Relaxed crystal structures

Mn2Si3 (P-4c2), relaxed in r2SCAN:
{"group": "P-4c2", "cell": {"a": 5.462, "c": 8.392}, "sites": [["Mn", "2c", 0, 0, 0], ["Mn", "2b", 0.5, 0.5, 0.25], ["Mn", "4i", 0, 0.5, 0.1346], ["Si", "4e", 0.1653, 0.1653, 0.25], ["Si", "8j", 0.1863, 0.3421, 0.9054]]}

MnSi2 (Cmce), relaxed in r2SCAN:
{"group": "Cmce", "cell": {"a": 9.92, "b": 7.907, "c": 7.962}, "sites": [["Mn", "8d", 0.2121, 0, 0], ["Mn", "8f", 0.5, 0.3169, 0.1818], ["Si", "16g", 0.1271, 0.2767, 0.0528], ["Si", "16g", 0.3733, 0.0531, 0.2235]]}
